Relaxed surfaces of WIr (Pmma)

Miller indices refer to the conventional cell with roughly a = 4.5 Å, b = 2.8 Å, c = 4.8 Å. A slab's termination, or an adsorbate's site, needn't be the most stable one. Unless it was free, the lattice is the bulk crystal's, which may come from another functional.

A (001) slab (4 Ir and 4 W atoms), relaxed in RPBE:
8
Lattice="2.7945 0 0 0 4.499 0 0 0 22.7653" pbc="T T F"
Ir 1.397 3.374 7.458
W 0 1.125 8.111
W 0 3.374 9.769
Ir 1.397 1.125 10.514
Ir 1.397 3.374 12.251
W 0 1.125 12.996
W 0 3.374 14.655
Ir 1.397 1.125 15.308

A (001) slab with F added as an adsorbate (1 F, 8 Ir and 8 W atoms), relaxed in RPBE with the first 8 atoms held:
17
Lattice="2.7945 4.499 0 -2.7945 4.499 0 0 0 22.7653" pbc="T T F"
Ir -1.397 3.374 6.208
Ir 1.397 3.374 6.208
W 0 1.125 6.861
W 0 5.624 6.861
W 0 3.374 8.519
W 0 7.873 8.519
Ir -1.397 5.624 9.264
Ir 1.397 5.624 9.264
Ir -1.402 3.374 11.018
Ir 1.402 3.374 11.018
W 0 1.091 11.734
W 0 5.656 11.733
W 0 3.375 13.344
W 0 7.871 13.497
Ir -1.398 5.623 14.038
Ir 1.398 5.623 14.038
F 0 7.878 15.499

A (001) slab with F added as an adsorbate (1 F, 8 Ir and 8 W atoms), relaxed in RPBE with the first 8 atoms held:
17
Lattice="2.7945 4.499 0 -2.7945 4.499 0 0 0 22.7653" pbc="T T F"
Ir -1.397 3.374 6.208
Ir 1.397 3.374 6.208
W 0 1.125 6.861
W 0 5.624 6.861
W 0 3.374 8.519
W 0 7.873 8.519
Ir -1.397 5.624 9.264
Ir 1.397 5.624 9.264
Ir -1.397 3.378 10.998
Ir 1.397 3.38 11.003
W 0 1.139 11.744
W 0 5.638 11.744
W 0.036 3.329 13.387
W -0.036 7.828 13.387
Ir -1.397 5.643 14.081
Ir 1.397 5.554 14.059
F -1.397 3.595 15.219
